Relaxed crystal structures

Ba15Cu8VO24 (C2), relaxed in r2SCAN+U:
{"group": "C2", "cell": {"a": 13.04, "b": 13.008, "c": 11.463, "beta": 122.77}, "sites": [["Ba", "2a", 0, 0, 0], ["Ba", "2a", 0, 0.2909, 0], ["Ba", "2b", 0, 0.0085, 0.5], ["Ba", "4c", 0.0008, 0.7912, 0.7552], ["Ba", "4c", 0.004, 0.4986, 0.2455], ["Ba", "4c", 0.2327, 0.2906, 0.8595], ["Ba", "4c", 0.2367, 0.4931, 0.6194], ["Ba", "4c", 0.2463, 0.9997, 0.8727], ["Ba", "4c", 0.2498, 0.2934, 0.3772], ["Cu", "2a", 0, 0.6483, 0], ["Cu", "2b", 0, 0.6669, 0.5], ["Cu", "4c", 0.0227, 0.1522, 0.255], ["Cu", "4c", 0.2385, 0.1427, 0.6144], ["Cu", "4c", 0.2451, 0.6455, 0.8735], ["V", "2b", 0, 0.2731, 0.5], ["O", "2a", 0, 0.5008, 0], ["O", "2a", 0, 0.7962, 0], ["O", "2b", 0, 0.4076, 0.5], ["O", "2b", 0, 0.8128, 0.5], ["O", "4c", 0.004, 0.3012, 0.2231], ["O", "4c", 0.0061, 0.0003, 0.2515], ["O", "4c", 0.0514, 0.1794, 0.6411], ["O", "4c", 0.1043, 0.6416, 0.4448], ["O", "4c", 0.1297, 0.6475, 0.9448], ["O", "4c", 0.1386, 0.1419, 0.1913], ["O", "4c", 0.1988, 0.2831, 0.5875], ["O", "4c", 0.2416, 0.7958, 0.8713], ["O", "4c", 0.2448, 0.4949, 0.8735], ["O", "4c", 0.2497, 0.499, 0.3669]]}

Ba15Cu8ScO24 (P1), relaxed in r2SCAN+U:
{"group": "P1", "cell": {"a": 9.176, "b": 9.24, "c": 11.147, "alpha": 110.75, "beta": 110.86, "gamma": 91}, "sites": [["Sc", "1a", 0.3959, 0.6653, 0.0418], ["Ba", "1a", 0.611, 0.9011, 0.3817], ["Ba", "1a", 0.1503, 0.8513, 0.2444], ["Ba", "1a", 0.3889, 0.0936, 0.1205], ["Ba", "1a", 0.8566, 0.1554, 0.2612], ["Ba", "1a", 0.1253, 0.4122, 0.6479], ["Ba", "1a", 0.647, 0.3577, 0.5036], ["Ba", "1a", 0.9023, 0.6045, 0.3776], ["Ba", "1a", 0.3534, 0.6455, 0.49], ["Ba", "1a", 0.5913, 0.8933, 0.8707], ["Ba", "1a", 0.1488, 0.8525, 0.7566], ["Ba", "1a", 0.3953, 0.1063, 0.625], ["Ba", "1a", 0.8538, 0.142, 0.7507], ["Ba", "1a", 0.1042, 0.391, 0.117], ["Ba", "1a", 0.6375, 0.3605, -0.0021], ["Ba", "1a", 0.9103, 0.6021, 0.8772], ["Cu", "1a", -0.034, 0.0056, 0.0077], ["Cu", "1a", 0.2494, 0.25, 0.3731], ["Cu", "1a", 0.5008, 0.4927, 0.2422], ["Cu", "1a", 0.7528, 0.7505, 0.625], ["Cu", "1a", 0.0039, 0.0021, 0.501], ["Cu", "1a", 0.2418, 0.2448, 0.867], ["Cu", "1a", 0.5066, 0.5252, 0.7578], ["Cu", "1a", 0.7472, 0.7414, 0.1211], ["O", "1a", 0.3739, 0.3738, 0.3059], ["O", "1a", 0.1296, 0.131, 0.4424], ["O", "1a", 0.2172, 0.7829, 0.0041], ["O", "1a", 0.3987, 0.1026, 0.374], ["O", "1a", 0.3511, 0.6341, 0.2116], ["O", "1a", 0.5725, 0.8612, 0.1041], ["O", "1a", 0.8782, 0.8741, 0.5634], ["O", "1a", 0.6341, 0.6304, 0.688], ["O", "1a", 0.6506, 0.3511, 0.2527], ["O", "1a", 0.904, 0.6029, 0.6273], ["O", "1a", 0.849, 0.144, 0.4967], ["O", "1a", 0.0989, 0.3926, 0.3679], ["O", "1a", 0.4119, 0.4877, 0.8779], ["O", "1a", 0.1003, 0.0919, 0.957], ["O", "1a", 0.1509, 0.8537, 0.4952], ["O", "1a", 0.391, 0.1073, 0.8691], ["O", "1a", 0.3439, 0.6545, 0.7151], ["O", "1a", 0.5964, 0.8957, 0.6174], ["O", "1a", 0.8719, 0.8748, 0.0653], ["O", "1a", 0.6259, 0.6286, 0.1901], ["O", "1a", 0.6394, 0.3568, 0.7502], ["O", "1a", 0.9035, 0.6039, 0.1276], ["O", "1a", 0.8245, 0.1536, 0], ["O", "1a", 0.085, 0.3741, 0.8606]]}

Ba15Cu8CoO24 (P1), relaxed in r2SCAN+U:
{"group": "P1", "cell": {"a": 9.201, "b": 9.181, "c": 11.083, "alpha": 110.69, "beta": 110.17, "gamma": 91.79}, "sites": [["Co", "1a", 0.4184, 0.6332, 0.0458], ["Ba", "1a", 0.6042, 0.8929, 0.3727], ["Ba", "1a", 0.145, 0.8535, 0.2419], ["Ba", "1a", 0.3885, 0.09, 0.1193], ["Ba", "1a", 0.8629, 0.154, 0.2585], ["Ba", "1a", 0.1158, 0.409, 0.6425], ["Ba", "1a", 0.6456, 0.3551, 0.5027], ["Ba", "1a", 0.9033, 0.6032, 0.3793], ["Ba", "1a", 0.3546, 0.6454, 0.497], ["Ba", "1a", 0.5979, 0.8932, 0.8777], ["Ba", "1a", 0.1483, 0.8543, 0.7554], ["Ba", "1a", 0.3933, 0.1047, 0.6252], ["Ba", "1a", 0.8492, 0.1451, 0.7477], ["Ba", "1a", 0.1057, 0.3995, 0.1212], ["Ba", "1a", 0.6483, 0.3535, 0.0013], ["Ba", "1a", 0.9026, 0.6088, 0.8787], ["Cu", "1a", -0.0084, 0.0072, -0.0014], ["Cu", "1a", 0.2522, 0.251, 0.374], ["Cu", "1a", 0.5032, 0.4876, 0.2419], ["Cu", "1a", 0.7499, 0.7506, 0.6252], ["Cu", "1a", 0.0001, -0.0012, 0.4998], ["Cu", "1a", 0.2487, 0.2652, 0.8844], ["Cu", "1a", 0.4987, 0.5137, 0.7592], ["Cu", "1a", 0.7456, 0.7374, 0.1214], ["O", "1a", 0.3745, 0.3743, 0.3079], ["O", "1a", 0.131, 0.1317, 0.4455], ["O", "1a", 0.1319, 0.8633, 0], ["O", "1a", 0.4001, 0.1012, 0.374], ["O", "1a", 0.3556, 0.6313, 0.2038], ["O", "1a", 0.5544, 0.8371, 0.0927], ["O", "1a", 0.8773, 0.875, 0.5632], ["O", "1a", 0.6284, 0.63, 0.6908], ["O", "1a", 0.6494, 0.3422, 0.2519], ["O", "1a", 0.8984, 0.6035, 0.6266], ["O", "1a", 0.8454, 0.1413, 0.493], ["O", "1a", 0.1028, 0.3954, 0.3705], ["O", "1a", 0.3889, 0.4402, 0.8702], ["O", "1a", 0.1228, 0.1278, 0.9379], ["O", "1a", 0.1501, 0.8513, 0.4987], ["O", "1a", 0.3937, 0.116, 0.8747], ["O", "1a", 0.3446, 0.647, 0.7262], ["O", "1a", 0.596, 0.894, 0.6171], ["O", "1a", 0.8607, 0.8794, 0.0712], ["O", "1a", 0.639, 0.6175, 0.1949], ["O", "1a", 0.6339, 0.3555, 0.7519], ["O", "1a", 0.9056, 0.6025, 0.128], ["O", "1a", 0.8455, 0.1488, -0.0034], ["O", "1a", 0.0824, 0.3862, 0.8629]]}

Ba15LaCu8O24 (C2), relaxed in r2SCAN+U:
{"group": "C2", "cell": {"a": 12.997, "b": 13.082, "c": 11.173, "beta": 120.93}, "sites": [["Ba", "2a", 0, 0, 0], ["Ba", "2a", 0, 0.2926, 0], ["Ba", "2b", 0, 0.9923, 0.5], ["Ba", "4c", 0.0015, 0.7884, 0.2521], ["Ba", "4c", 0.0041, 0.5011, 0.2517], ["Ba", "4c", 0.2473, 0.9999, 0.8738], ["Ba", "4c", 0.2479, 0.502, 0.6213], ["Ba", "4c", 0.2477, 0.7888, 0.6214], ["Ba", "4c", 0.2489, 0.2932, 0.8741], ["La", "2b", 0, 0.2902, 0.5], ["Cu", "2a", 0, 0.6452, 0], ["Cu", "2b", 0, 0.6359, 0.5], ["Cu", "4c", 0.0051, 0.1454, 0.2565], ["Cu", "4c", 0.2369, 0.1445, 0.6218], ["Cu", "4c", 0.2495, 0.146, 0.1239], ["O", "2a", 0, 0.4975, 0], ["O", "2a", 0, 0.7928, 0], ["O", "2b", 0, 0.4829, 0.5], ["O", "2b", 0, 0.7838, 0.5], ["O", "4c", 0.0018, 0.9965, 0.2503], ["O", "4c", 0.0046, 0.2947, 0.2668], ["O", "4c", 0.1096, 0.1489, 0.6724], ["O", "4c", 0.1231, 0.1479, 0.1859], ["O", "4c", 0.126, 0.6459, 0.9395], ["O", "4c", 0.1411, 0.646, 0.4246], ["O", "4c", 0.2237, 0.2982, 0.6113], ["O", "4c", 0.2436, 0.9927, 0.6288], ["O", "4c", 0.249, 0.2939, 0.1213], ["O", "4c", 0.2499, 0.9984, 0.1253]]}

Ba15Cu8MnO24 (P1), relaxed in r2SCAN+U:
{"group": "P1", "cell": {"a": 9.191, "b": 9.185, "c": 11.1, "alpha": 110.51, "beta": 110.26, "gamma": 91.74}, "sites": [["Mn", "1a", 0.4186, 0.6393, 0.046], ["Ba", "1a", 0.6063, 0.8955, 0.3756], ["Ba", "1a", 0.1475, 0.8521, 0.242], ["Ba", "1a", 0.3894, 0.0924, 0.1198], ["Ba", "1a", 0.8591, 0.1508, 0.2552], ["Ba", "1a", 0.1155, 0.4082, 0.6417], ["Ba", "1a", 0.6458, 0.3545, 0.5019], ["Ba", "1a", 0.9019, 0.6044, 0.379], ["Ba", "1a", 0.3531, 0.6449, 0.4956], ["Ba", "1a", 0.597, 0.8931, 0.875], ["Ba", "1a", 0.1477, 0.8542, 0.7544], ["Ba", "1a", 0.3943, 0.1047, 0.6255], ["Ba", "1a", 0.8507, 0.1435, 0.7473], ["Ba", "1a", 0.1054, 0.3982, 0.1205], ["Ba", "1a", 0.6503, 0.3536, 0.0022], ["Ba", "1a", 0.9034, 0.6064, 0.877], ["Cu", "1a", -0.0078, 0.0042, -0.0008], ["Cu", "1a", 0.2504, 0.25, 0.3745], ["Cu", "1a", 0.5007, 0.4889, 0.2427], ["Cu", "1a", 0.7489, 0.7489, 0.6247], ["Cu", "1a", 0.002, 0.0006, 0.4987], ["Cu", "1a", 0.2486, 0.2621, 0.8821], ["Cu", "1a", 0.499, 0.5118, 0.7573], ["Cu", "1a", 0.7479, 0.7416, 0.1198], ["O", "1a", 0.3751, 0.3759, 0.3076], ["O", "1a", 0.1281, 0.1284, 0.4421], ["O", "1a", 0.1346, 0.8611, -0.0003], ["O", "1a", 0.3983, 0.1032, 0.3755], ["O", "1a", 0.3508, 0.6369, 0.2119], ["O", "1a", 0.5661, 0.8552, 0.0998], ["O", "1a", 0.8766, 0.8742, 0.5638], ["O", "1a", 0.6284, 0.6287, 0.689], ["O", "1a", 0.6488, 0.3424, 0.2507], ["O", "1a", 0.8983, 0.6003, 0.6254], ["O", "1a", 0.8486, 0.1439, 0.4936], ["O", "1a", 0.1016, 0.3929, 0.3705], ["O", "1a", 0.391, 0.4415, 0.8722], ["O", "1a", 0.1237, 0.1272, 0.9378], ["O", "1a", 0.1507, 0.8528, 0.4976], ["O", "1a", 0.3952, 0.114, 0.873], ["O", "1a", 0.3452, 0.6469, 0.727], ["O", "1a", 0.5936, 0.8938, 0.6173], ["O", "1a", 0.8642, 0.876, 0.0655], ["O", "1a", 0.6361, 0.6214, 0.1956], ["O", "1a", 0.6347, 0.354, 0.7509], ["O", "1a", 0.9046, 0.6039, 0.1263], ["O", "1a", 0.8465, 0.1467, -0.0028], ["O", "1a", 0.0822, 0.3847, 0.8616]]}

Ba15CaCu8O24 (C2), relaxed in r2SCAN+U:
{"group": "C2", "cell": {"a": 12.815, "b": 13.107, "c": 11.107, "beta": 120.28}, "sites": [["Ba", "2a", 0, 0, 0], ["Ba", "2a", 0, 0.2912, 0], ["Ba", "2b", 0, 0.9959, 0.5], ["Ba", "4c", 0.0001, 0.79, 0.7511], ["Ba", "4c", 0.0008, 0.4972, 0.253], ["Ba", "4c", 0.2458, 0.2911, 0.8687], ["Ba", "4c", 0.2465, 0.497, 0.6233], ["Ba", "4c", 0.2483, 0.0004, 0.8731], ["Ba", "4c", 0.2489, 0.2911, 0.376], ["Ca", "2b", 0, 0.2818, 0.5], ["Cu", "2a", 0, 0.6443, 0], ["Cu", "2b", 0, 0.642, 0.5], ["Cu", "4c", 0.0041, 0.1454, 0.2583], ["Cu", "4c", 0.2429, 0.1454, 0.618], ["Cu", "4c", 0.2495, 0.1457, 0.1242], ["O", "2a", 0, 0.4961, 0], ["O", "2a", 0, 0.7925, 0], ["O", "2b", 0, 0.4907, 0.5], ["O", "2b", 0, 0.7891, 0.5], ["O", "4c", 0.0005, 0.9969, 0.2506], ["O", "4c", 0.003, 0.2931, 0.265], ["O", "4c", 0.1134, 0.1483, 0.6712], ["O", "4c", 0.1245, 0.1469, 0.1879], ["O", "4c", 0.1257, 0.6449, 0.437], ["O", "4c", 0.1261, 0.6452, 0.9393], ["O", "4c", 0.2344, 0.2929, 0.6132], ["O", "4c", 0.2492, 0.2941, 0.1219], ["O", "4c", 0.2494, 0.9975, 0.1243], ["O", "4c", 0.2492, 0.9979, 0.6257]]}

Ba15CaCu8O24 (C2), relaxed in HSE06:
{"group": "C2", "cell": {"a": 12.774, "b": 13.16, "c": 11.067, "beta": 120.33}, "sites": [["Ba", "2a", 0, 0, 0], ["Ba", "2a", 0, 0.2918, 0], ["Ba", "2b", 0, 0.9962, 0.5], ["Ba", "4c", 0.0007, 0.4973, 0.2532], ["Ba", "4c", 0.0008, 0.7907, 0.7516], ["Ba", "4c", 0.2457, 0.2917, 0.8685], ["Ba", "4c", 0.2463, 0.4971, 0.6231], ["Ba", "4c", 0.2485, 0.2918, 0.3763], ["Ba", "4c", 0.2487, 1, 0.8735], ["Ca", "2b", 0, 0.2806, 0.5], ["Cu", "2a", 0, 0.6445, 0], ["Cu", "2b", 0, 0.6438, 0.5], ["Cu", "4c", 0.0038, 0.1456, 0.2577], ["Cu", "4c", 0.2434, 0.1458, 0.6187], ["Cu", "4c", 0.2494, 0.146, 0.1242], ["O", "2a", 0, 0.4969, 0], ["O", "2a", 0, 0.7921, 0], ["O", "2b", 0, 0.4943, 0.5], ["O", "2b", 0, 0.79, 0.5], ["O", "4c", 0.0004, 0.9978, 0.2502], ["O", "4c", 0.0027, 0.2929, 0.2643], ["O", "4c", 0.1138, 0.1478, 0.6718], ["O", "4c", 0.1244, 0.1474, 0.1877], ["O", "4c", 0.1255, 0.6459, 0.4366], ["O", "4c", 0.1266, 0.6454, 0.9397], ["O", "4c", 0.2346, 0.2928, 0.6137], ["O", "4c", 0.2491, 0.2936, 0.1218], ["O", "4c", 0.2494, 0.9985, 0.1247], ["O", "4c", 0.2497, 0.9988, 0.6261]]}

Ba15SrCu8O24 (C2), relaxed in r2SCAN+U:
{"group": "C2", "cell": {"a": 12.845, "b": 13.117, "c": 11.139, "beta": 120.19}, "sites": [["Ba", "2a", 0, 0, 0], ["Ba", "2a", 0, 0.2913, 0], ["Ba", "2b", 0, 0.9978, 0.5], ["Ba", "4c", 0.0004, 0.4984, 0.2514], ["Ba", "4c", 0.0002, 0.7905, 0.2497], ["Ba", "4c", 0.248, 0.2913, 0.8718], ["Ba", "4c", 0.2485, 0.4984, 0.6242], ["Ba", "4c", 0.249, 0.0002, 0.8738], ["Ba", "4c", 0.2495, 0.2912, 0.3756], ["Sr", "2b", 0, 0.288, 0.5], ["Cu", "2a", 0, 0.6449, 0], ["Cu", "2b", 0, 0.6427, 0.5], ["Cu", "4c", 0.0021, 0.1456, 0.2546], ["Cu", "4c", 0.2461, 0.1455, 0.6213], ["Cu", "4c", 0.2497, 0.1457, 0.1245], ["O", "2a", 0, 0.4969, 0], ["O", "2a", 0, 0.793, 0], ["O", "2b", 0, 0.4922, 0.5], ["O", "2b", 0, 0.7904, 0.5], ["O", "4c", 0.0003, 0.9973, 0.2503], ["O", "4c", 0.0017, 0.2935, 0.2585], ["O", "4c", 0.1192, 0.1467, 0.6792], ["O", "4c", 0.1246, 0.1464, 0.1876], ["O", "4c", 0.1252, 0.6449, 0.4373], ["O", "4c", 0.1256, 0.6454, 0.9384], ["O", "4c", 0.2417, 0.2932, 0.6186], ["O", "4c", 0.2496, 0.2938, 0.1233], ["O", "4c", 0.2496, 0.9977, 0.1246], ["O", "4c", 0.2495, 0.9978, 0.6253]]}

Ba15Cu8SnO24 (C2), relaxed in r2SCAN+U:
{"group": "C2", "cell": {"a": 12.872, "b": 13.213, "c": 11.129, "beta": 120.58}, "sites": [["Ba", "2a", 0, 0, 0], ["Ba", "2a", 0, 0.2916, 0], ["Ba", "2b", 0, 0.9966, 0.5], ["Ba", "4c", 0.0001, 0.4986, 0.2554], ["Ba", "4c", 0.0014, 0.7923, 0.7533], ["Ba", "4c", 0.2424, 0.4975, 0.6219], ["Ba", "4c", 0.2448, 0.2922, 0.8683], ["Ba", "4c", 0.2491, 0.293, 0.3754], ["Ba", "4c", 0.2499, 0.5009, 0.126], ["Cu", "2a", 0, 0.6455, 0], ["Cu", "2b", 0, 0.6539, 0.5], ["Cu", "4c", 0.0071, 0.1459, 0.255], ["Cu", "4c", 0.2482, 0.1476, 0.6189], ["Cu", "4c", 0.2498, 0.646, 0.8762], ["Sn", "2b", 0, 0.2732, 0.5], ["O", "2a", 0, 0.4984, 0], ["O", "2a", 0, 0.7929, 0], ["O", "2b", 0, 0.5135, 0.5], ["O", "2b", 0, 0.7979, 0.5], ["O", "4c", 0.0014, 0.0001, 0.7505], ["O", "4c", 0.0021, 0.2913, 0.2478], ["O", "4c", 0.1038, 0.1562, 0.658], ["O", "4c", 0.1256, 0.6487, 0.4366], ["O", "4c", 0.1274, 0.6458, 0.9409], ["O", "4c", 0.1286, 0.1444, 0.189], ["O", "4c", 0.2492, 0.2943, 0.123], ["O", "4c", 0.2487, 0.7927, 0.3744], ["O", "4c", 0.2498, 0.0013, 0.6266], ["O", "4c", 0.2496, 0.4978, 0.8769]]}

NaBa15Cu8O24 (C2), relaxed in r2SCAN+U:
{"group": "C2", "cell": {"a": 12.857, "b": 13.091, "c": 11.146, "beta": 120.22}, "sites": [["Na", "2a", 0, 0, 0], ["Ba", "2a", 0, 0.727, 0], ["Ba", "2b", 0, 0.0168, 0.5], ["Ba", "2b", 0, 0.7258, 0.5], ["Ba", "4c", 0.0004, 0.2233, 0.247], ["Ba", "4c", 0.0015, 0.5179, 0.2533], ["Ba", "4c", 0.2447, 0.0173, 0.3683], ["Ba", "4c", 0.2461, 0.0181, 0.8763], ["Ba", "4c", 0.2461, 0.2228, 0.1238], ["Ba", "4c", 0.2496, 0.2255, 0.6243], ["Cu", "2a", 0, 0.3749, 0], ["Cu", "2b", 0, 0.3713, 0.5], ["Cu", "4c", 0.0018, 0.8721, 0.7532], ["Cu", "4c", 0.2441, 0.8729, 0.1252], ["Cu", "4c", 0.2494, 0.372, 0.374], ["O", "2a", 0, 0.232, 0], ["O", "2a", 0, 0.5191, 0], ["O", "2b", 0, 0.2232, 0.5], ["O", "2b", 0, 0.5194, 0.5], ["O", "4c", 0.0003, 0.0186, 0.2509], ["O", "4c", 0.0007, 0.7246, 0.751], ["O", "4c", 0.1158, 0.3736, 0.9424], ["O", "4c", 0.1204, 0.8714, 0.1845], ["O", "4c", 0.1253, 0.3712, 0.4377], ["O", "4c", 0.126, 0.871, 0.6906], ["O", "4c", 0.2488, 0.5173, 0.8733], ["O", "4c", 0.2499, 0.0197, 0.6262], ["O", "4c", 0.2499, 0.224, 0.3748], ["O", "4c", 0.2497, 0.2273, 0.876]]}
